Relaxed crystal structures

CuAs2O4 (P42/mbc), relaxed in r2SCAN+rVV10:
{"group": "P4_2/mbc", "cell": {"a": 8.548, "c": 5.526}, "sites": [["Cu", "4d", 0, 0.5, 0.25], ["As", "8h", 0.1995, 0.1598, 0], ["O", "8g", 0.7007, 0.2007, 0.25], ["O", "8h", 0.0967, 0.6257, 0]]}

FeSb2O4 (P42/mbc), relaxed in r2SCAN+rVV10:
{"group": "P4_2/mbc", "cell": {"a": 8.579, "c": 5.847}, "sites": [["Fe", "4d", 0, 0.5, 0.25], ["Sb", "8h", 0.1733, 0.1639, 0], ["O", "8g", 0.6773, 0.1773, 0.25], ["O", "8h", 0.1004, 0.6404, 0]]}

Sr2FeO4 (I4/mmm), relaxed in r2SCAN+rVV10:
{"group": "I4/mmm", "cell": {"a": 3.826, "c": 12.336}, "sites": [["Sr", "4e", 0, 0, 0.3574], ["Fe", "2a", 0, 0, 0], ["O", "4c", 0, 0.5, 0], ["O", "4e", 0, 0, 0.1559]]}

SrCr2O4 (Pmmn), relaxed in r2SCAN+rVV10:
{"group": "Pmmn", "origin": 2, "cell": {"a": 11.621, "b": 5.833, "c": 5.103}, "sites": [["Sr", "2a", 0.25, 0.25, 0.6384], ["Sr", "2b", 0.25, 0.75, 0.0441], ["Cr", "4d", 0, 0, 0.5], ["Cr", "4f", 0.4935, 0.25, 0.0033], ["O", "4f", 0.4079, 0.25, 0.333], ["O", "4f", 0.5856, 0.25, 0.672], ["O", "8g", 0.4058, -0.003, 0.8333]]}

KCr2O4 (Pmmn), relaxed in r2SCAN+rVV10:
{"group": "Pmmn", "origin": 2, "cell": {"a": 12.477, "b": 5.809, "c": 5.034}, "sites": [["K", "2a", 0.25, 0.25, 0.6414], ["K", "2b", 0.25, 0.75, 0.0404], ["Cr", "4d", 0, 0, 0.5], ["Cr", "4f", 0.4959, 0.25, 0.0013], ["O", "4f", 0.4203, 0.25, 0.334], ["O", "4f", 0.5764, 0.25, 0.6689], ["O", "8g", 0.4195, -0.0021, 0.8341]]}

KNi2O4 (Pmmn), relaxed in r2SCAN+rVV10:
{"group": "Pmmn", "origin": 2, "cell": {"a": 12.393, "b": 5.539, "c": 5.002}, "sites": [["K", "2a", 0.25, 0.25, 0.6549], ["K", "2b", 0.25, 0.75, 0.0499], ["Ni", "4d", 0, 0, 0.5], ["Ni", "4f", 0.4988, 0.25, 0.0004], ["O", "4f", 0.4177, 0.25, 0.3558], ["O", "4f", 0.5828, 0.25, 0.6383], ["O", "8g", 0.4253, -0.0006, 0.8267]]}

KNi2O4 (P21/m), relaxed in r2SCAN+rVV10:
{"group": "P2_1/m", "cell": {"a": 5.003, "b": 5.538, "c": 6.372, "beta": 103.57}, "sites": [["K", "2e", 0.8028, 0.25, 0.5016], ["Ni", "2b", 0.5, 0, 0], ["Ni", "2e", 0.0011, 0.25, 0.0022], ["O", "2e", 0.4052, 0.25, 0.1647], ["O", "2e", 0.5883, 0.25, 0.8343], ["O", "4f", 0.8711, -0.0002, 0.1494]]}
